Relaxed crystal structures

LiCa2CuN2 (P42/mnm), relaxed in r2SCAN+rVV10:
{"group": "P4_2/mnm", "cell": {"a": 5.249, "c": 6.566}, "sites": [["Li", "2a", 0, 0, 0], ["Ca", "4d", 0, 0.5, 0.25], ["Cu", "2b", 0, 0, 0.5], ["N", "4f", 0.2522, 0.2522, 0]]}

CuHf4N3 (R-3m), relaxed in r2SCAN+rVV10:
{"group": "R-3m", "cell": {"a": 3.194, "c": 35.481}, "sites": [["Cu", "3a", 0, 0, 0], ["Hf", "6c", 0, 0, 0.1288], ["Hf", "6c", 0, 0, 0.3904], ["N", "3b", 0, 0, 0.5], ["N", "6c", 0, 0, 0.2395]]}

CaCuN (P42/mmc), relaxed in r2SCAN+rVV10:
{"group": "P4_2/mmc", "cell": {"a": 3.659, "c": 6.718}, "sites": [["Ca", "2e", 0, 0, 0.25], ["Cu", "2b", 0.5, 0.5, 0], ["N", "2c", 0, 0.5, 0]]}

SrCuN (Pnma), relaxed in r2SCAN+rVV10:
{"group": "Pnma", "cell": {"a": 8.995, "b": 13.124, "c": 5.34}, "sites": [["Sr", "4c", 0.02, 0.25, 0.0027], ["Sr", "8d", 0.161, 0.5866, 0.5162], ["Cu", "4a", 0, 0, 0], ["Cu", "8d", 0.177, 0.1569, 0.5147], ["N", "4c", 0.2568, 0.25, 0.2851], ["N", "8d", 0.0869, 0.0804, 0.7601]]}

Ca5Cu2N4 (P4/ncc), relaxed in r2SCAN+rVV10:
{"group": "P4/ncc", "origin": 2, "cell": {"a": 7.939, "c": 12.282}, "sites": [["Ca", "4c", 0.25, 0.25, 0.1389], ["Ca", "16g", 0.077, 0.6338, 0.09], ["Cu", "8f", 0.0925, 0.9075, 0.25], ["N", "16g", 0.0519, 0.6369, 0.8951]]}

Ca2CuN2 (I4/mmm), relaxed in r2SCAN+rVV10:
{"group": "I4/mmm", "cell": {"a": 3.527, "c": 12.243}, "sites": [["Ca", "4e", 0, 0, 0.344], ["Cu", "2a", 0, 0, 0], ["N", "4e", 0, 0, 0.1461]]}

CaCuN (P4/mmm), relaxed in r2SCAN+rVV10:
{"group": "P4/mmm", "cell": {"a": 3.525, "c": 3.654}, "sites": [["N", "1a", 0, 0, 0], ["Cu", "1b", 0, 0, 0.5], ["Ca", "1c", 0.5, 0.5, 0]]}

La3CuN3 (P4/mmm), relaxed in r2SCAN+rVV10:
{"group": "P4/mmm", "cell": {"a": 3.759, "c": 8.698}, "sites": [["La", "1a", 0, 0, 0], ["La", "2h", 0.5, 0.5, 0.2895], ["Cu", "1b", 0, 0, 0.5], ["N", "1c", 0.5, 0.5, 0], ["N", "2g", 0, 0, 0.2853]]}

Pr3CuN3 (P4/mmm), relaxed in r2SCAN+rVV10:
{"group": "P4/mmm", "cell": {"a": 3.693, "c": 8.701}, "sites": [["Pr", "1a", 0, 0, 0], ["Pr", "2h", 0.5, 0.5, 0.2859], ["Cu", "1b", 0, 0, 0.5], ["N", "1c", 0.5, 0.5, 0], ["N", "2g", 0, 0, 0.2852]]}

LiBa2CuN2 (P42/mnm), relaxed in r2SCAN+rVV10:
{"group": "P4_2/mnm", "cell": {"a": 5.477, "c": 7.888}, "sites": [["Li", "2a", 0, 0, 0], ["Ba", "4d", 0, 0.5, 0.25], ["Cu", "2b", 0, 0, 0.5], ["N", "4f", 0.2572, 0.2572, 0]]}
